Relaxed point defects in ScSb3Te6 (R-3m)

Each is one defect in a periodic cell, named by the atoms that it adds and removes. Nearby atoms may have rearranged, and its site needn't be the most stable one. Unless it was free, the lattice is the bulk crystal's, which may come from another functional.

N in place of one Te atom (NSb18Sc6Te35, charge +1), loosely relaxed in HSE06:
60
Lattice="-4.2428 -2.4496 -10.3865 8.4855 4.8991 -10.3865 12.7283 -7.3487 0" pbc="T T T"
Te 10.526 -1.196 -20.682
Te 4.247 2.444 -20.732
Sb 14.854 -3.744 -18.805
Sc 8.468 -0.31 -18.76
Te 1.965 1.13 -17.196
Te 6.474 1.123 -17.181
Te 12.74 -2.473 -17.059
Te 8.47 -2.51 -17.027
Te 8.464 -4.901 -14.04
Te 12.735 -4.944 -13.996
Te 17.005 -4.877 -14.034
Te 2.026 -1.092 -13.993
Te 10.48 -1.171 -13.879
Te 6.498 -1.143 -13.902
Te 14.94 -1.129 -13.905
Te 8.58 2.398 -13.802
Sb 8.432 -7.35 -12.398
Sb 6.289 -3.69 -12.394
Sb 10.644 -3.685 -12.393
Sb 14.83 -3.653 -12.421
Sb 4.288 0.049 -12.388
Sb 12.694 -0.026 -12.363
Sb 1.949 -3.552 -12.258
Sb 19.136 -3.607 -12.281
N 0.923 -1.698 -12.31
Sc 12.673 -7.338 -12.249
Sc 8.514 0.003 -12.054
Te 10.624 -6.152 -10.373
Te 14.821 -6.083 -10.391
Te 4.205 -2.449 -10.365
Te 12.72 -2.438 -10.358
Te 6.347 -6.132 -10.346
Te 8.486 -2.455 -10.33
Te 16.943 -2.448 -10.34
Te 6.373 1.207 -10.336
Te 10.642 1.236 -10.292
Sc 8.519 -4.928 -8.631
Sc 4.2 2.412 -8.649
Sb 6.335 -1.328 -8.408
Sb 2.112 -1.225 -8.381
Sb 4.225 -4.91 -8.313
Sb 12.701 -4.897 -8.329
Sb 10.598 -1.281 -8.335
Sb 14.838 -1.289 -8.301
Sb -2.126 -1.243 -8.29
Sb 8.457 2.432 -8.307
Te 8.557 -7.308 -6.875
Te 4.113 0.035 -6.892
Te 6.491 -3.791 -6.835
Te 10.473 -3.778 -6.789
Te 14.964 -3.778 -6.81
Te 1.971 -3.737 -6.809
Te 8.411 -0.033 -6.685
Te 12.717 -7.342 -6.641
Te 14.811 -6.031 -3.693
Te 4.223 -2.451 -3.698
Te 10.447 -6.068 -3.464
Te 8.454 -2.58 -3.47
Sb 2.187 -1.105 -2.138
Sc 8.437 -4.834 -1.709

N in place of one Te atom (NSb18Sc6Te35, charge -1), loosely relaxed in HSE06:
60
Lattice="-4.2428 -2.4496 -10.3865 8.4855 4.8991 -10.3865 12.7283 -7.3487 0" pbc="T T T"
Te 16.959 -4.891 -20.757
Sb 14.901 -3.624 -18.671
Te 6.651 1.084 -17.457
Te 2.046 1.172 -17.213
Te 8.479 -2.474 -17.064
Te 12.668 -2.402 -17.049
Te 8.51 -4.922 -14.097
Te 12.747 -4.947 -14.073
Te 16.975 -4.889 -14.094
Te 14.945 -1.123 -13.975
Te 6.472 -1.124 -13.925
Te 10.48 -1.14 -13.927
Te 8.493 2.347 -13.88
Te 1.855 -1.129 -13.689
Sb 2.156 -3.718 -12.463
Sb 10.72 -3.695 -12.498
Sb 14.782 -3.671 -12.493
Sb 8.494 -7.312 -12.375
Sb 4.22 0.005 -12.357
Sb 12.731 -0.013 -12.429
Sb 6.431 -3.595 -12.332
Sb 19.002 -3.596 -12.341
Sc 8.51 0.012 -12.106
Sc -0.05 -0.691 -11.391
Te 6.352 -6.102 -10.391
Te 10.634 -6.094 -10.415
Te 14.836 -6.067 -10.412
Te 4.259 -2.45 -10.436
Te 8.513 -2.462 -10.403
Te 12.725 -2.452 -10.402
Te 16.937 -2.447 -10.417
Te 6.364 1.251 -10.395
Te 10.632 1.187 -10.336
Te 14.804 1.209 -10.341
N -0.306 -2.181 -10.034
Sc -0.023 -4.053 -9.308
Sc 16.976 -4.871 -8.655
Sb -1.86 -1.388 -8.662
Sc 8.482 -4.976 -8.594
Sb 4.207 -4.897 -8.4
Sb 6.407 -1.27 -8.439
Sb 8.509 2.468 -8.427
Sb 12.744 -4.868 -8.342
Sb 10.686 -1.216 -8.267
Sb 14.771 -1.202 -8.276
Sb 2.196 -1.127 -8.302
Te 1.897 -3.7 -7.015
Te 8.474 -7.219 -6.85
Te 6.452 -3.716 -6.89
Te 4.296 0.15 -6.865
Te 10.489 -3.786 -6.796
Te 14.978 -3.756 -6.827
Te 0.057 -0.001 -6.71
Te 8.48 0.002 -6.702
Te 4.222 -2.471 -3.734
Te 10.468 -6.024 -3.5
Te 8.459 -2.548 -3.511
Te 2.336 1.285 -3.343
Sb 2.035 -1.262 -2.025
Sc 8.426 -4.89 -1.719

N in place of one Te atom (NSb18Sc6Te35, atomic moments summing to 0.6 μB), loosely relaxed in HSE06:
60
Lattice="-4.2428 -2.4496 -10.3865 8.4855 4.8991 -10.3865 12.7283 -7.3487 0" pbc="T T T"
Sb 14.89 -3.628 -18.681
Te 6.677 1.071 -17.488
Te 2.052 1.172 -17.217
Te 8.464 -2.52 -16.962
Te 12.664 -2.432 -17.04
Te 8.507 -4.884 -14.1
Te 12.756 -4.944 -14.072
Te 16.981 -4.873 -14.072
Te 10.481 -1.158 -13.953
Te 14.964 -1.126 -13.966
Te 6.459 -1.118 -13.926
Te 8.489 2.366 -13.895
Te 1.858 -1.133 -13.695
Sb 10.736 -3.69 -12.503
Sb 14.781 -3.658 -12.469
Sb 8.497 -7.307 -12.388
Sb 2.133 -3.705 -12.446
Sb 4.218 0.022 -12.361
Sb 12.73 -0.023 -12.433
Sb 6.418 -3.576 -12.32
Sb 19.032 -3.59 -12.336
Sc 8.512 0.012 -12.109
Sc -0.049 -0.664 -11.407
Te 8.496 -9.774 -10.376
Te 6.348 -6.108 -10.393
Te 10.637 -6.075 -10.401
Te 14.83 -6.06 -10.393
Te 4.238 -2.456 -10.421
Te 12.715 -2.454 -10.401
Te 16.924 -2.45 -10.393
Te 8.52 -2.445 -10.394
Te 6.363 1.252 -10.394
Te 10.637 1.188 -10.348
Te 14.777 1.178 -10.336
N -0.305 -2.159 -10.059
Sc -0.007 -4.032 -9.356
Sb -1.847 -1.386 -8.672
Sc 8.461 -4.978 -8.604
Sc 16.976 -4.878 -8.639
Sb 4.19 -4.899 -8.405
Sb 6.395 -1.273 -8.434
Sb 8.512 2.474 -8.432
Sb 12.735 -4.868 -8.323
Sb 2.197 -1.112 -8.285
Sb 10.676 -1.209 -8.224
Sb 14.754 -1.219 -8.217
Te 1.889 -3.703 -7.018
Te 8.461 -7.216 -6.861
Te 6.424 -3.73 -6.893
Te 10.457 -3.783 -6.792
Te 14.973 -3.758 -6.789
Te 4.297 0.134 -6.838
Te 0.048 0.013 -6.698
Te 8.472 0.006 -6.698
Te 4.224 -2.494 -3.741
Te 10.481 -6 -3.493
Te 8.442 -2.523 -3.481
Te 2.331 1.298 -3.356
Sb 2.044 -1.262 -2.044
Sc 8.423 -4.885 -1.697
